Relaxed structures: amorphous SiO2/HfO2 with an oxide layer of 75% Nb and 25% P

Each slab has the added oxide between SiO2 below and HfO2 above. Learned potentials melted, quenched and relaxed it. DFT then relaxed only its middle, for up to 12 steps.

A slab (Hf24Nb6O116P2Si24), relaxed in r2SCAN:
172
Lattice="10.5 0 0 0 10.5 0 0 0 30" pbc="T T F"
O 7.79 6.24 5.283
O 4.939 6.402 5.335
O 10.41 6.859 5.274
O 6.233 4.165 5.508
O 9.533 4.225 5.614
O 0.733 9.463 5.645
O 2.525 7.428 5.658
O 2.498 0.951 5.824
Si 6.339 5.727 5.839
O 10.414 1.648 5.93
O 7.831 2.153 5.905
Si 9.263 5.832 5.866
Si 0.988 7.881 5.994
O 5.089 1.95 6.067
Si 1.001 0.464 6.271
Si 9.294 2.764 6.339
Si 6.422 2.822 6.376
Si 3.802 6.824 6.45
Si 3.625 1.691 6.735
O 2.949 3.075 7.222
O 6.349 5.993 7.445
O 4.55 7.909 7.416
O 3.467 5.588 7.484
O 9.305 6.053 7.49
O 0.857 7.606 7.596
O 1.061 4.887 7.833
O 0.977 0.293 7.877
O 7.126 8.416 7.92
O 3.947 0.714 7.969
O 9.174 3.035 7.963
O 6.599 3.22 7.963
Si 2.572 4.368 8.096
Si 0.24 6.236 8.226
Si 5.906 7.375 8.15
O 9.079 9.995 8.609
O 6.504 0.295 8.713
Si 7.905 3.385 8.94
Si 7.565 9.588 8.939
Si 0.064 10.318 9.149
Si 4.97 0.523 9.164
O 2.929 4.162 9.646
O 8.006 4.875 9.638
O 5.706 7.186 9.746
O 0.255 6.281 9.81
O 0.785 9.053 9.89
O 4.509 9.706 9.963
O 4.806 1.808 10.127
O 10.304 0.931 10.314
O 7.813 2.441 10.32
O 7.449 9.082 10.468
O 1.826 2.18 10.923
Si 6.478 7.892 10.997
Si 2.508 3.637 11.115
Si 8.003 5.327 11.216
Si 0.41 5.93 11.374
Si 1.304 8.755 11.41
O 2.887 8.479 11.547
Si 4.183 9.42 11.524
Si 0.762 1.161 11.612
O 7.448 6.779 11.61
Si 4.596 1.829 11.735
O 1.589 4.847 11.726
O 9.514 5.253 11.802
Si 7.358 2.701 11.886
O 7.062 4.285 12.005
O 0.639 7.399 12.041
O 3.782 3.214 12.053
O 5.434 8.525 12.066
O 3.982 0.39 12.21
O 1.058 10.165 12.152
O 6.068 1.882 12.369
O 0.385 1.913 12.979
O 8.4 2.388 13.093
O 10.4 4.243 14.267
Nb 9.744 2.406 14.405
O 2.289 10.209 14.543
O 9.428 0.459 14.946
O 2.877 4.301 15.09
Nb 1.166 4.962 15.441
O 3.746 1.866 15.733
O 0.774 2.042 15.825
O 1.256 6.822 15.752
Nb 2.255 0.669 15.95
O 5.995 2.595 16.036
O 8.759 3.044 16.082
Nb 4.301 3.781 16.329
O 8.551 9.131 16.301
P 9.615 10.288 16.308
O 5.908 4.901 16.369
O 0.467 9.542 16.456
O 6.71 7.65 16.931
O 6.437 10.144 16.862
O 0.492 4.38 16.969
O 3.507 10.191 17.147
Nb 7.327 3.532 17.242
Hf 5.165 1.12 17.282
P 7.309 8.98 17.284
O 3.66 5.425 17.423
O 9.391 0.739 17.455
Nb 0.77 7.606 17.459
O 9.625 7.237 17.67
Hf 0.097 2.479 17.899
Hf 5.489 6.295 17.932
O 4.173 2.976 17.979
O 1.615 1.069 18.13
O 6.773 2.166 18.341
O 7.27 5.226 18.308
O 7.822 9.091 18.721
O 8.905 3.48 18.789
O 1.36 6.365 18.832
O 4.689 7.994 18.784
O 1.357 8.834 19.034
O 4.843 0.359 19.131
O 1.478 3.545 19.05
Hf 2.82 10.266 19.093
Hf 2.896 5.072 19.465
O 4.859 5.588 19.738
O 10.222 1.585 20.015
Hf 8.356 5.227 20.055
O 7.023 6.815 20.421
O 9.655 6.771 20.456
O 2.934 1.212 20.625
Hf 8.414 2.363 20.64
Hf 0.998 7.607 20.636
Hf 8.213 8.405 20.621
Hf 1.41 2.496 20.732
Hf 4.789 7.494 20.666
O 2.839 6.688 20.82
Hf 5.032 0.647 21.036
O 6.843 1.248 21.021
O 7.164 3.995 21.011
O 3.495 9.273 21.021
O 9.91 3.915 21.188
O 2.852 3.954 21.164
O 10.087 9.116 21.185
O 6.326 9.207 21.192
O 1.332 2.609 22.796
O 4.83 2.608 22.796
O 8.331 2.608 22.797
O 1.329 7.858 22.797
O 4.831 7.859 22.799
O 8.331 7.859 22.799
O 1.334 5.134 22.989
O 4.83 5.133 22.992
O 8.332 5.132 22.996
O 1.332 10.384 22.992
O 4.833 10.383 22.992
O 8.331 10.382 22.997
Hf 3.082 4.019 23.281
Hf 6.58 4.02 23.281
Hf 10.082 4.02 23.28
Hf 3.081 9.271 23.281
Hf 6.581 9.269 23.286
Hf 10.082 9.269 23.284
Hf 1.333 1.356 24.379
Hf 4.832 1.354 24.379
Hf 8.331 1.355 24.381
Hf 1.333 6.604 24.379
Hf 4.831 6.604 24.382
Hf 8.332 6.604 24.382
O 3.083 0.207 24.806
O 6.58 0.207 24.81
O 10.082 0.207 24.806
O 3.081 2.647 24.752
O 6.577 2.646 24.752
O 10.082 2.646 24.75
O 3.082 5.457 24.808
O 6.58 5.458 24.806
O 10.085 5.454 24.805
O 3.077 7.898 24.751
O 6.581 7.897 24.757
O 10.082 7.894 24.754

A slab (Hf24Nb6O116P2Si24), relaxed in r2SCAN:
172
Lattice="10.5 0 0 0 10.5 0 0 0 30" pbc="T T F"
O 7.074 5.351 5.292
O 8.519 3.264 5.363
O 4.987 6.878 5.452
O 9.658 9.838 5.483
O 0.181 1.954 5.631
O 0.359 4.674 5.643
O 5.812 2.971 5.73
O 2.232 6.563 5.721
O 10.15 7.222 5.654
O 7.643 7.976 5.732
O 3.707 4.437 5.766
Si 6.57 6.749 5.942
Si 7.146 3.866 5.96
Si 9.993 3.36 6.054
Si 3.713 6.039 6.114
Si 0.732 6.16 6.223
Si 9.18 8.419 6.159
Si 0.029 0.477 6.283
O 3.584 1.677 6.375
Si 4.358 3.107 6.464
O 1.559 10.446 6.491
Si 2.772 0.63 7.333
O 6.54 6.491 7.53
O 7.267 3.893 7.585
O 9.779 0.637 7.727
O 9.819 3.483 7.666
O 3.912 6.239 7.718
O 9.44 8.628 7.778
O 0.684 6.24 7.853
O 3.672 9.899 7.935
O 4.418 3.445 8.034
Si 8.556 4.02 8.54
Si 5.299 6.483 8.542
O 2.139 1.494 8.561
Si 9.726 9.904 8.804
O 8.817 5.601 8.863
O 5.189 7.986 9.124
Si 10.337 5.992 9.202
Si 4.213 9.249 9.338
Si 4.429 3.979 9.548
O 5.246 5.374 9.687
O 0.577 9.771 9.686
O 2.819 3.854 9.846
Si 2.18 2.34 9.94
O 8.519 10.003 9.889
O 8.682 3.236 9.961
O 2.901 8.785 10.144
O 0.339 4.779 10.157
O 10.218 7.254 10.163
O 5.034 10.25 10.303
O 0.666 2.283 10.502
O 5.219 3.117 10.663
Si 10.096 3.461 10.757
Si 1.588 9.33 10.873
O 3.163 1.641 11.004
Si 8.425 9.856 11.517
Si 4.377 2.353 11.818
Si 10.241 7.429 11.775
O 1.225 8.079 11.909
Si 5.365 10.218 11.907
O 6.909 9.779 12.037
O 1.718 10.42 12.048
O 9.072 8.478 12.074
O 9.307 0.558 12.172
O 9.886 3.569 12.354
O 5.289 1.23 12.492
O 10.066 6.154 12.701
O 4.302 9.339 12.757
O 3.8 3.363 12.938
Si 10.424 4.734 13.385
Nb 0.222 0.773 13.454
O 1.537 4.599 13.533
O 1.669 2.006 13.754
Nb 2.607 9.192 13.761
Si 2.518 3.374 13.927
O 0.656 9.679 14.206
O 2.671 7.574 14.251
O 9.697 4.56 14.786
O 9.719 1.349 14.894
O 3.083 3.541 15.447
O 2.959 10.239 15.375
O 7.193 1.171 15.989
O 0.207 6.62 16.453
O 2.68 6.318 16.578
Hf 9.561 4.918 16.707
O 5.299 5.184 16.714
Hf 9.146 1.229 16.769
O 4.59 1.476 16.768
O 7.72 5.924 16.782
Nb 3.445 4.666 16.955
Nb 3.176 0.33 17.129
O 0.954 1.103 17.148
O 8.604 3.165 17.066
O 1.045 3.984 17.208
P 1.411 6.954 17.307
Nb 6.257 0.554 17.399
O 4.73 9.623 17.388
O 1.646 8.449 17.465
O 8.154 10.081 17.539
P 6.425 5.863 17.567
O 5.977 7.204 18.107
Nb 1.137 2.534 18.384
O 2.918 1.998 18.465
O 6.671 1.922 18.677
O 3.288 4.604 18.735
O 1.364 6.274 18.673
O 9.728 2.012 18.846
O 6.626 4.898 18.799
O 9.526 4.833 18.855
O 9.915 7.652 19.072
O 2.874 10.114 19.051
O 6.406 9.964 19.24
Hf 8.153 3.398 19.266
O 10.101 10.033 19.272
Hf 4.662 8.747 19.394
Hf 8.379 8.919 19.353
Hf 1.195 8.615 19.622
O 3.098 7.622 19.749
O 1.208 2.035 20.37
Hf 9.884 6.089 20.487
O 8.059 7.178 20.492
Hf 3.017 1 20.643
Hf 2.686 5.806 20.565
Hf 9.957 0.902 20.687
Hf 6.344 0.957 20.683
O 4.699 2.031 20.681
Hf 6.379 5.963 20.712
O 5.509 7.644 20.702
O 8.136 2.03 20.802
O 1.073 4.714 21.035
O 8.121 4.653 21.027
O 4.565 5.017 21.093
O 1.009 7.247 21.057
O 4.562 10.039 21.056
O 8.24 9.995 21.07
O 1.235 10.072 21.146
O 2.885 0.67 22.744
O 6.391 0.667 22.744
O 9.888 0.67 22.747
O 2.885 5.921 22.745
O 6.39 5.917 22.741
O 9.891 5.918 22.741
O 2.889 3.391 22.94
O 6.389 3.389 22.934
O 9.889 3.39 22.942
O 2.888 8.642 22.943
O 6.39 8.639 22.937
O 9.888 8.641 22.938
Hf 1.139 4.506 23.229
Hf 4.639 4.505 23.225
Hf 8.139 4.504 23.224
Hf 1.137 9.757 23.229
Hf 4.639 9.754 23.226
Hf 8.139 9.756 23.228
Hf 2.889 1.918 24.329
Hf 6.388 1.919 24.327
Hf 9.888 1.919 24.333
Hf 2.888 7.169 24.331
Hf 6.389 7.167 24.327
Hf 9.888 7.168 24.327
O 1.138 0.624 24.704
O 4.638 0.622 24.698
O 8.139 0.624 24.703
O 1.136 5.873 24.704
O 4.64 5.871 24.699
O 8.14 5.873 24.697
O 1.139 3.067 24.757
O 4.64 3.064 24.752
O 8.135 3.067 24.754
O 1.136 8.316 24.755
O 4.639 8.313 24.753
O 8.137 8.315 24.754

A slab (Hf24Nb6O116P2Si24), relaxed in r2SCAN:
172
Lattice="10.5 0 0 0 10.5 0 0 0 30" pbc="T T F"
O 1.726 0.815 5.317
O 8.563 4.352 5.37
O 8.873 7.211 5.45
O 9.904 9.843 5.438
O 4.494 1.259 5.515
O 7.326 1.817 5.641
O 9.898 2.016 5.675
O 2.766 3.223 5.698
O 5.592 3.574 5.922
Si 0.227 0.651 5.979
Si 2.967 1.622 6.009
Si 8.208 5.837 6.026
O 6.58 5.995 5.979
Si 8.563 2.838 6.056
Si 5.797 2.002 6.183
O 1.761 5.754 6.202
Si 9.53 8.482 6.265
Si 2.728 4.519 6.651
Si 5.654 4.928 6.787
O 0.451 7.987 6.819
O 4.114 5.325 6.913
Si 1.43 6.865 7.354
O 8.553 8.902 7.479
O 0.432 0.506 7.594
O 2.876 1.287 7.603
O 8.64 5.703 7.597
O 8.455 3.114 7.67
O 5.712 1.647 7.754
O 2.737 7.598 7.984
O 2.188 3.916 8.067
O 6.353 4.644 8.234
Si 7.969 4.474 8.444
Si 1.719 0.686 8.578
O 0.811 6.047 8.606
O 6.681 10.021 8.897
Si 8.082 9.222 8.976
Si 6.089 1.025 9.185
O 1.835 9.696 9.172
Si 1.636 4.809 9.294
Si 2.638 8.344 9.434
O 8.086 7.766 9.721
O 1.66 1.578 9.91
O 8.167 5.024 9.935
O 9.129 10.108 9.855
O 6.96 2.162 9.981
O 4.09 8.796 9.959
O 2.971 5.291 10.108
O 4.884 0.732 10.213
O 0.657 4.11 10.379
Si 7.837 6.477 10.644
O 1.978 7.532 10.702
Si 4.328 9.978 11.065
O 6.321 6.717 11.178
Si 9.401 0.138 11.37
O 9.012 1.725 11.442
Si 2.698 6.24 11.414
Si 1.726 1.081 11.472
Si 7.499 2.303 11.521
O 0.467 0.107 11.76
O 3.037 0.158 11.789
Si 0.949 3.958 11.988
O 8.745 6.24 11.978
O 7.554 3.796 12.148
O 5.285 9.125 12.104
O 3.999 6.72 12.205
O 1.653 2.511 12.273
Si 5.407 7.488 12.261
O 1.843 5.269 12.404
O 8.473 9.864 12.441
O 6.611 1.379 12.517
O 10.09 4.087 12.848
Si 8.663 4.817 12.773
O 6.051 7.213 13.752
Nb 7.437 0.264 13.88
O 8.119 5.206 14.262
O 2.602 8.172 14.281
O 8.339 1.677 14.632
O 1.99 0.457 14.808
O 5.997 10.32 14.91
O 8.389 9.316 15.05
Nb 6.636 6.021 15.066
O 5.154 4.844 15.225
O 2.384 2.846 15.253
O 9.72 7.256 15.559
Nb 2.274 9.112 15.658
P 1.639 1.567 15.815
O 0.242 9.497 15.887
O 0.163 1.885 15.972
Nb 4.071 3.451 15.973
P 9.431 8.754 15.963
O 5.045 1.991 16.154
O 0.516 4.723 16.288
O 6.967 6.998 16.522
Nb 8.7 2.24 16.55
O 7.81 3.861 16.639
O 3.903 9.414 16.586
Hf 5.584 0.084 16.943
Nb 0.086 6.221 16.972
O 1.682 7.542 16.971
O 7.561 0.933 17.066
O 2.286 1.146 17.135
O 8.977 8.673 17.441
O 3.541 4.05 17.585
O 9.09 5.971 18.265
O 9.335 2.726 18.371
O 6.296 9.251 18.414
O 4.668 0.839 18.6
Hf 7.554 7.676 18.597
O 6.296 2.925 18.672
Hf 7.745 4.168 18.798
O 6.558 5.914 18.819
O 1.036 5.96 18.796
O 1.078 9.624 18.813
Hf 2.191 7.836 18.982
Hf 2.56 0.639 19.2
O 1.614 2.577 19.177
Hf 2.465 4.436 19.289
O 3.553 6.362 19.38
O 3.49 9.169 19.589
O 9.03 7.876 20.091
O 9.224 0.776 20.204
Hf 10.322 2.453 20.222
Hf 5.284 9.79 20.236
Hf 5.275 2.385 20.275
Hf 10.153 6.029 20.348
Hf 10.236 9.645 20.336
O 4.018 4.075 20.4
O 9.146 4.275 20.369
Hf 5.258 5.866 20.352
O 6.166 7.813 20.629
O 1.109 7.726 20.725
O 1.162 0.718 20.805
O 6.48 0.811 20.81
O 3.824 0.962 20.769
O 6.512 4.28 20.812
O 1.13 4.481 20.83
O 0.003 2.558 22.421
O 5.253 2.558 22.427
O 0.001 6.06 22.422
O 5.25 6.061 22.427
O 0 9.558 22.422
O 5.249 9.559 22.428
O 2.532 2.559 22.621
O 7.78 2.56 22.625
O 2.529 6.059 22.621
O 7.778 6.062 22.625
O 2.528 9.559 22.622
O 7.777 9.56 22.625
Hf 1.417 0.81 22.905
Hf 6.667 0.81 22.913
Hf 1.419 4.308 22.906
Hf 6.668 4.31 22.911
Hf 1.416 7.809 22.906
Hf 6.665 7.811 22.915
Hf 4.003 2.558 24.011
Hf 9.255 2.559 24.009
Hf 4.001 6.058 24.012
Hf 9.254 6.06 24.009
Hf 4 9.559 24.012
Hf 9.254 9.559 24.009
O 0.049 0.81 24.377
O 2.856 0.81 24.434
O 5.298 0.809 24.384
O 8.108 0.81 24.438
O 0.05 4.307 24.377
O 2.857 4.309 24.436
O 5.298 4.308 24.382
O 8.11 4.312 24.437
O 0.049 7.81 24.38
O 2.856 7.809 24.433
O 5.297 7.809 24.387
O 8.109 7.811 24.438

A slab (Hf24Nb6O116P2Si24), relaxed in r2SCAN:
172
Lattice="10.5 0 0 0 10.5 0 0 0 30" pbc="T T F"
O 9.453 1.031 5.364
O 2.692 1.472 5.377
O 0.976 9.902 5.356
O 3.424 9.337 5.55
O 3.265 4.152 5.599
O 4.354 6.725 5.623
O 9.105 8.671 5.563
O 8.498 3.562 5.746
Si 9.963 10.041 5.876
O 0.69 3.065 5.995
O 5.934 4.643 6.034
Si 2.359 10.477 5.972
Si 2.338 2.895 6.127
O 8.193 6.123 6.09
Si 9.647 2.476 6.159
Si 4.397 5.188 6.237
Si 4.208 8.184 6.37
Si 7.524 4.675 6.474
O 5.645 8.907 6.648
Si 8.807 7.499 6.696
O 9.979 10.101 7.498
O 2.252 0.192 7.604
O 10.143 7.243 7.559
O 9.347 2.107 7.723
O 2.799 2.696 7.684
O 3.351 7.867 7.723
O 7.481 0.161 7.85
O 3.961 5.355 7.806
O 7.769 8.031 7.803
Si 6.704 9.219 7.833
O 7.533 4.379 8.061
Si 9.003 0.622 8.28
Si 2.952 1.328 8.548
Si 3.072 6.487 8.558
O 1.5 6.109 8.691
O 4.458 0.77 8.812
Si 10.451 6.375 8.887
O 9.821 4.874 8.977
O 5.913 9.162 9.258
Si 8.334 4.406 9.471
O 9.069 0.616 9.888
O 2.223 1.662 9.929
O 3.74 6.587 10.024
Si 5.306 10.489 9.956
O 8.155 3.013 10.248
O 9.982 7.156 10.246
O 6.488 0.968 10.402
O 7.955 5.55 10.599
Si 7.981 1.481 10.76
O 4.57 4.247 11.178
O 4.323 10.082 11.197
Si 3.76 5.682 11.337
Si 9.131 6.37 11.4
Si 1.878 1.943 11.469
O 0.783 3.095 11.657
O 2.251 5.308 11.762
O 1.427 0.471 12
O 2.138 8.208 12
O 10.13 5.328 12.137
O 8.194 1.275 12.334
O 3.188 2.358 12.349
Nb 2.81 9.728 12.321
Si 0.994 4.531 12.414
Si 4.567 3.211 12.45
O 4.573 6.521 12.49
O 8.491 7.312 12.58
O 5.71 2.113 12.654
O 4.745 4.221 13.73
Si 5.172 5.785 13.795
Nb 7.029 1.447 13.912
O 1.391 4.281 13.97
O 6.748 6.04 14.002
Si 8.152 6.868 14.115
O 2.961 9.999 14.233
O 9.514 6.127 14.629
O 0.217 2.171 14.731
O 8.626 0.465 14.765
O 7.242 3.013 14.792
O 5.936 0.51 15.106
O 4.341 6.36 15.102
O 2.802 1.749 15.422
O 7.942 7.924 15.367
P 2.616 0.224 15.562
Nb 1.467 3.329 15.646
Nb 9.864 0.991 15.977
O 1.175 10.379 15.952
O 3.16 4.425 16.227
Si 9.656 5.667 16.173
O 0.496 4.834 16.437
P 4.173 5.533 16.417
O 8.253 5 16.499
O 3.596 10.144 16.578
Hf 7.205 3.404 16.793
O 5.587 5.014 16.8
O 8.629 2.005 17.011
Hf 5.407 0.392 17.121
O 9.604 9.676 17.105
O 0.678 2.34 17.155
O 5.473 2.371 17.185
Nb 8.194 8.334 17.238
O 6.769 9.419 17.294
O 9.777 6.813 17.358
O 3.915 6.494 17.581
O 7.013 7.157 18.523
O 6.812 1.017 18.835
O 1.572 0.633 18.881
O 4.286 0.731 18.916
O 6.812 4.079 18.854
O 9.523 4.164 18.89
Hf 5.454 5.781 18.899
O 1.434 7.684 18.939
Hf 0.348 9.535 18.853
O 1.487 4.238 18.992
O 4.274 4.156 19.116
Hf 0.2 5.826 19.094
Hf 0.154 2.422 19.211
O 9.118 8.47 19.245
Hf 5.327 2.426 19.354
O 9.648 0.538 19.453
O 3.883 6.333 20.269
Hf 2.874 0.614 20.382
Hf 7.902 0.788 20.419
Hf 8.117 4.228 20.421
Hf 7.768 7.607 20.423
Hf 2.779 4.175 20.465
O 9.177 6.055 20.471
Nb 2.63 7.737 20.487
O 3.747 9.174 20.454
O 9.128 2.525 20.684
O 3.852 2.383 20.796
O 6.543 5.906 20.811
O 1.38 2.452 20.854
O 1.379 5.949 20.906
O 1.232 9.392 20.872
O 6.994 9.439 20.896
O 6.626 2.476 20.952
O 2.523 7.691 22.549
O 2.525 0.692 22.554
O 7.776 0.691 22.555
O 2.525 4.185 22.552
O 7.774 4.188 22.556
O 7.772 7.689 22.554
O 5.247 0.687 22.743
O 10.497 0.694 22.75
O 5.246 4.184 22.748
O 10.495 4.19 22.748
O 5.245 7.685 22.746
O 10.495 7.691 22.75
Hf 1.114 2.442 23.038
Hf 6.364 2.436 23.036
Hf 1.109 5.939 23.033
Hf 6.36 5.935 23.037
Hf 1.111 9.442 23.036
Hf 6.362 9.437 23.036
Hf 3.779 0.685 24.137
Hf 9.027 0.691 24.141
Hf 3.776 4.183 24.137
Hf 9.027 4.188 24.14
Hf 3.773 7.685 24.134
Hf 9.024 7.689 24.14
O 2.484 2.44 24.513
O 7.733 2.439 24.513
O 2.479 5.94 24.505
O 7.729 5.942 24.512
O 2.481 9.437 24.509
O 7.73 9.439 24.512
O 4.926 2.432 24.562
O 10.176 2.442 24.566
O 4.92 5.934 24.561
O 10.172 5.938 24.562
O 4.923 9.436 24.559
O 10.172 9.441 24.561

A slab (Hf24Nb6O116P2Si24), relaxed in r2SCAN:
172
Lattice="10.5 0 0 0 10.5 0 0 0 30" pbc="T T F"
O 9.097 1.572 5.214
O 8.231 4.339 5.303
O 7.171 6.848 5.304
O 8.261 9.441 5.36
O 0.413 10.182 5.603
Si 9.341 0.075 5.865
Si 8.939 3.014 6.006
O 5.529 4.785 5.975
Si 7.1 5.345 5.985
Si 7.196 8.347 5.992
O 5.653 8.899 6.01
O 3.192 10.084 5.955
O 5.599 0.946 6.188
O 2.897 3.779 6.427
O 10.487 3.394 6.517
Si 4.717 10.113 6.575
Si 1.708 10.411 6.587
O 1.726 1.472 7.026
O 7.702 2.66 7.03
Si 4.393 4.19 7.033
Si 1.526 3.075 7.091
Si 6.295 1.896 7.327
O 9.164 0.213 7.483
O 7.541 5.536 7.544
O 7.702 8.119 7.521
O 5.116 2.912 7.729
O 1.435 9.415 7.843
O 4.487 10.1 8.184
O 4.138 5.215 8.266
O 6.744 0.899 8.518
Si 7.386 6.855 8.488
O 1.603 3.578 8.624
Si 8.28 0.438 8.803
O 5.848 6.997 8.987
Si 1.453 9.259 9.455
Si 5.028 5.704 9.555
O 8.394 6.76 9.733
O 8.104 9.597 9.696
O 8.816 1.574 9.8
O 0.863 7.811 9.845
Si 4.34 10.078 9.8
O 6.162 4.606 10.029
O 2.955 9.288 10.056
O 0.559 10.476 10.072
Si 1.527 3.749 10.203
O 4.196 1.036 10.512
O 5.56 9.325 10.541
O 1.127 5.258 10.568
O 0.438 2.688 10.716
O 2.932 3.265 10.857
O 4.172 6.143 10.858
Si 7.098 9.537 10.978
Si 0.886 6.773 11.089
Si 0.527 1.142 11.212
Si 8.371 1.587 11.377
Si 8.419 6.924 11.354
Si 6.88 4.337 11.475
Si 3.278 1.839 11.581
O 7.892 3.095 11.613
O 7.217 0.488 11.713
O 9.956 6.891 11.831
O 7.633 8.267 11.826
O 1.941 0.999 11.965
O 7.633 5.665 11.985
O 2.1 7.132 12.104
O 9.705 1.058 12.155
Si 3.521 6.403 12.331
O 5.666 4.002 12.459
O 3.902 2.147 13.031
O 3.254 4.997 13.135
O 4.51 7.258 13.338
Nb 4.507 3.759 13.879
O 0.222 8.351 14.747
O 5.9 2.493 14.756
O 5.441 5.226 14.754
Si 4.973 6.746 14.823
O 8.264 3.608 15.59
O 6.184 7.52 15.618
O 1.749 10.214 15.71
O 3.487 3.712 15.776
O 3.636 6.872 15.8
P 0.56 9.239 15.848
O 7.001 0.611 15.995
P 5.872 1.679 16.001
O 4.52 0.993 16.178
O 9.868 10.217 16.266
O 8.727 5.89 16.858
Nb 7.318 7.013 17.091
Hf 2.908 0.418 17.224
Nb 8.005 3.957 17.215
O 0.892 8.451 17.216
Nb 8.355 0.157 17.317
O 1.736 2.204 17.312
O 6.18 2.55 17.261
Nb 2.688 3.857 17.38
O 6.357 5.29 17.377
O 1.745 5.481 17.402
Nb 2.803 7.361 17.399
O 7.926 8.82 17.419
O 3.494 9.03 17.503
O 9.006 2.062 17.614
O 4.095 6.718 18.65
O 4.096 3.784 18.768
O 9.491 4.113 18.812
O 7.069 0.518 18.938
O 4.117 0.802 18.851
O 9.588 0.05 18.961
O 1.608 0.21 18.999
Hf 0.136 2.051 18.986
O 6.905 7.061 19.06
O 9.69 7.268 19.197
O 1.457 3.728 19.276
O 6.834 3.74 19.329
O 1.735 7.316 19.253
Hf 5.679 1.973 19.399
Hf 5.634 5.466 19.402
Hf 0.355 5.593 19.501
Hf 0.38 8.958 19.482
Hf 3.046 0.291 20.616
O 9.424 2.078 20.582
O 4.081 9.037 20.649
Hf 8.171 0.167 20.678
Hf 2.945 3.694 20.727
Hf 8.315 3.807 20.724
Hf 3.175 7.325 20.723
Hf 8.209 7.352 20.685
O 4.257 2.123 20.912
O 4.193 5.459 20.86
O 9.468 9.044 20.935
O 9.441 5.489 20.966
O 6.906 1.918 21.126
O 1.68 1.964 21.085
O 1.631 5.515 21.117
O 6.889 5.558 21.113
O 6.999 9.029 21.134
O 1.612 9.056 21.113
O 2.798 0.263 22.78
O 8.05 0.27 22.787
O 2.8 3.767 22.781
O 8.05 3.761 22.787
O 2.799 7.265 22.785
O 8.049 7.265 22.786
O 0.271 0.264 22.976
O 5.522 0.266 22.976
O 0.272 3.766 22.978
O 5.522 3.764 22.98
O 0.271 7.265 22.979
O 5.523 7.264 22.98
Hf 1.386 2.015 23.262
Hf 6.64 2.015 23.272
Hf 1.387 5.516 23.268
Hf 6.636 5.514 23.27
Hf 1.387 9.015 23.266
Hf 6.637 9.016 23.267
Hf 4.05 0.263 24.366
Hf 9.303 0.265 24.37
Hf 4.05 3.763 24.368
Hf 9.303 3.764 24.371
Hf 4.051 7.263 24.369
Hf 9.302 7.264 24.37
O 2.756 2.016 24.735
O 8.007 2.018 24.75
O 2.756 5.515 24.743
O 8.007 5.516 24.742
O 2.756 9.019 24.741
O 8.007 9.018 24.741
O 5.198 2.012 24.794
O 10.45 2.014 24.791
O 5.198 5.513 24.794
O 10.449 5.515 24.794
O 5.197 9.014 24.791
O 10.449 9.015 24.794
